Relaxed surfaces of NiPd11CaLa3 (Fmm2)

Miller indices refer to the conventional cell with roughly a = 8.3 Å, b = 11.9 Å, c = 11.9 Å. A slab's termination, or an adsorbate's site, needn't be the most stable one. Unless it was free, the lattice is the bulk crystal's, which may come from another functional.

A (102) slab (5 Ca, 15 La, 5 Ni and 55 Pd atoms), relaxed in r2SCAN with the first 16 atoms held:
80
Lattice="11.7515 0 0 -5.881 10.174 0 0 0 25.3046" pbc="T T F"
Ca 10.28 0.849 12.64
La 4.419 0.868 12.643
Pd 7.356 0.872 12.648
Pd -0.015 3.365 12.645
Pd 3 3.397 12.621
Ni 5.86 3.399 12.62
Pd 8.796 3.369 12.648
La 1.46 5.938 12.632
Pd 4.431 5.877 12.621
La 7.33 5.914 12.643
Pd -1.453 5.955 12.643
Pd -0.012 8.452 12.643
Pd 2.95 8.503 12.645
Pd 1.418 0.835 12.685
Pd -2.932 8.472 12.66
Pd 5.857 8.529 12.685
Ca -1.517 7.656 7.567
La 1.478 2.547 7.682
La 7.301 2.568 7.7
La 4.405 7.62 7.682
Pd 8.916 -0.001 7.93
Pd 2.884 0.055 7.937
Pd 5.834 0.072 7.943
Pd -1.418 2.455 7.93
Pd 8.728 5.087 7.943
Pd 7.267 7.65 7.937
Pd 4.391 2.543 7.973
Pd 2.918 5.097 7.972
Pd 5.866 5.1 7.973
Pd 0.012 5.165 8.011
Pd 1.405 7.579 8.011
Ni 11.647 0.061 8.153
Pd 8.798 1.704 10.24
Pd -2.849 6.802 10.179
Ni -0.071 6.821 10.151
Pd -1.444 9.237 10.179
Pd 0.035 1.698 10.253
Pd 2.923 1.74 10.257
Pd 5.88 1.761 10.291
Pd 1.485 4.228 10.26
Ca 4.403 4.24 10.278
Pd 7.289 4.202 10.291
La -1.468 4.259 10.258
Pd 2.953 6.772 10.26
Pd 5.827 6.772 10.257
La -4.402 9.321 10.273
La 1.448 9.313 10.258
Pd 4.417 9.294 10.253
Pd -1.449 2.526 15.026
La 1.47 2.528 15.034
La 7.338 2.546 15.014
Pd -2.9 5.093 15.03
Pd -0.066 5.107 15.049
Ca -1.485 7.638 14.973
La 4.417 7.637 15.034
Pd 1.416 7.676 15.049
Pd 0.009 10.136 15.03
Pd 2.958 10.164 15.026
Pd 4.422 2.589 15.056
Pd 5.842 5.05 15.056
Pd 2.96 5.073 15.093
Pd -4.4 7.696 15.059
Pd -2.994 10.133 15.059
Ni -5.843 10.152 15.086
Ni 0.086 6.731 17.124
Pd -0.006 1.619 17.304
Pd 3.007 1.624 17.348
Pd 5.864 1.637 17.348
Pd 8.858 1.67 17.349
Pd 7.388 4.278 17.348
Pd -2.83 6.763 17.311
Pd 5.97 6.758 17.348
Pd -1.401 9.24 17.311
Pd 4.466 9.369 17.304
Pd 1.393 4.338 17.363
Pd 2.812 6.797 17.363
La -1.451 4.297 17.617
La -4.358 9.295 17.611
La 1.424 9.28 17.617
Ca 4.406 4.238 17.66

A (102) slab (5 Ca, 15 La, 5 Ni and 55 Pd atoms), relaxed in r2SCAN with the first 32 atoms held:
80
Lattice="11.7515 0 0 -5.881 10.174 0 0 0 27.6391" pbc="T T F"
Pd 8.879 0.004 12.556
Ni 11.739 0.007 12.554
La 1.458 2.522 12.578
La 7.339 2.546 12.567
Pd 10.31 2.485 12.556
Pd 4.426 2.563 12.577
Pd -2.923 5.111 12.58
Pd -0.015 5.136 12.62
Pd 2.948 5.08 12.595
Pd 5.867 5.059 12.577
Ca -1.473 7.631 12.575
Pd 1.416 7.617 12.62
La 4.417 7.65 12.578
Pd -4.397 7.654 12.583
Pd -0.017 10.147 12.58
Pd -2.957 10.151 12.583
Pd -0.006 1.667 14.977
Pd 2.957 1.718 14.979
Pd 5.864 1.744 15.019
Pd 8.827 1.688 14.995
Ca 4.406 4.238 14.974
Pd 7.295 4.224 15.019
La -1.456 4.258 14.978
Pd 1.482 4.262 14.983
Pd -2.874 6.786 14.956
Ni -0.014 6.789 14.954
Pd 2.922 6.758 14.983
Pd 5.862 6.754 14.979
La -4.414 9.328 14.967
Pd -1.443 9.266 14.956
La 1.456 9.304 14.978
Pd 4.424 9.345 14.977
Pd 2.502 3.12 9.722
Pd 6.294 3.149 9.701
Pd 4.42 6.448 9.721
Ca 10.257 0.862 9.896
La 4.402 0.856 10.014
La 1.477 5.929 10.033
La 7.335 5.935 10.016
Pd 1.401 0.732 10.348
Pd 7.337 0.726 10.28
Pd -0.113 3.475 10.286
Pd 8.914 3.459 10.28
Pd -1.478 5.966 10.272
Pd -2.94 8.479 10.269
Pd -0.035 8.47 10.272
Pd 2.804 8.533 10.287
Pd 5.94 8.594 10.347
Ni 4.394 4.248 10.75
Ca 10.281 0.855 17.289
Pd 0.043 3.336 17.345
Pd 2.945 3.376 17.347
Pd 1.423 0.865 17.386
La 4.414 0.86 17.351
Pd 7.368 0.906 17.382
Ni 5.932 3.358 17.419
Pd 8.78 3.352 17.404
Pd 4.397 5.926 17.366
La 7.346 5.911 17.359
Pd -1.429 5.991 17.394
Pd -0.008 8.449 17.392
Pd -2.899 8.45 17.418
Pd 2.961 8.479 17.375
Pd 5.807 8.48 17.371
La 1.459 5.973 17.455
Ni -5.812 10.076 19.461
Pd 5.966 0.009 19.632
Pd -0.129 4.853 19.649
Pd 5.866 5.014 19.639
Pd 3.033 10.137 19.602
Pd 10.353 2.365 19.658
Pd 4.5 2.534 19.65
Pd 3.048 4.924 19.658
Pd -2.918 5.06 19.694
Pd 7.295 7.689 19.694
Pd -3.053 10.146 19.692
La 7.41 2.535 19.941
Ca -1.402 7.628 19.932
La 4.439 7.719 19.875
La 1.444 2.42 19.961

A (120) slab (5 Ca, 15 La, 5 Ni and 55 Pd atoms), relaxed in r2SCAN:
80
Lattice="11.7515 0 0 -5.8671 10.182 0 0 0 25.3549" pbc="T T F"
Pd 3.383 0.229 7.431
Ca 1.426 2.467 7.711
La 7.294 2.585 7.666
La -1.522 7.629 7.707
La 4.455 7.652 7.75
Pd -0.007 5.122 7.947
Pd 7.303 7.321 7.864
Pd 1.519 7.633 7.942
Pd 4.455 2.679 7.997
Pd 10.179 2.655 7.958
Pd -2.872 5.082 8.025
Pd 2.959 5.117 7.956
Pd 0.153 10.079 7.959
Pd 2.879 10.166 7.966
Pd 5.846 5.001 8.094
Ni -4.398 9.619 8.742
La 4.363 0.817 10.216
La 10.31 0.828 10.206
Ni 5.926 3.337 10.228
Pd -0.045 3.431 10.198
Pd 2.968 3.431 10.231
Pd 7.305 0.903 10.284
Pd 8.701 3.361 10.255
Ca 7.344 5.901 10.336
Pd -1.48 5.968 10.33
La 1.452 5.964 10.33
Pd 4.426 5.957 10.286
Pd -2.898 8.379 10.31
Pd 5.809 8.401 10.283
Pd -0.011 8.454 10.32
Pd 2.959 8.497 10.282
Pd 1.439 1.16 10.447
La 4.426 4.218 12.636
Pd 7.324 4.163 12.587
Pd 5.86 6.8 12.636
Pd 2.959 1.685 12.719
Pd 5.874 1.672 12.655
Pd 8.79 1.655 12.677
La -1.48 4.218 12.677
Pd 1.443 4.204 12.657
Pd -2.953 6.744 12.698
Ni 0 6.78 12.677
Pd 2.885 6.795 12.703
La -4.429 9.335 12.719
Pd -1.427 9.287 12.652
Ca 1.474 9.33 12.677
Pd 4.394 9.319 12.7
Pd -0.056 1.637 12.768
Pd 6.164 5.221 14.908
Ca 1.439 2.522 15.018
Pd 0.036 5.092 15.025
Pd 2.833 5.067 15.045
La -1.431 7.63 15.025
Pd 1.457 7.606 15.035
Pd 2.945 0.022 15.069
Pd 5.878 0.019 15.073
Ni 11.677 0.014 15.127
Pd 4.371 2.44 15.072
Pd 10.313 2.429 15.1
La 7.315 2.559 15.149
La 4.407 7.583 15.139
Pd -4.383 7.679 15.124
Pd 3.013 10.175 15.071
Pd -2.879 5.068 15.157
Ni 4.656 4.387 16.613
Pd 1.408 0.775 17.26
Pd -0.037 3.444 17.33
Pd 7.364 0.782 17.389
Pd 8.963 3.358 17.397
Pd -1.432 5.946 17.408
Pd -2.918 8.514 17.399
Pd -0.019 8.522 17.413
Pd 2.782 8.559 17.396
Pd 5.974 8.592 17.358
Pd 2.69 3.196 17.49
La 4.399 0.893 17.605
La 1.496 5.885 17.648
Ca 7.303 5.862 17.644
La 10.343 0.823 17.689
Pd 4.386 6.44 17.924
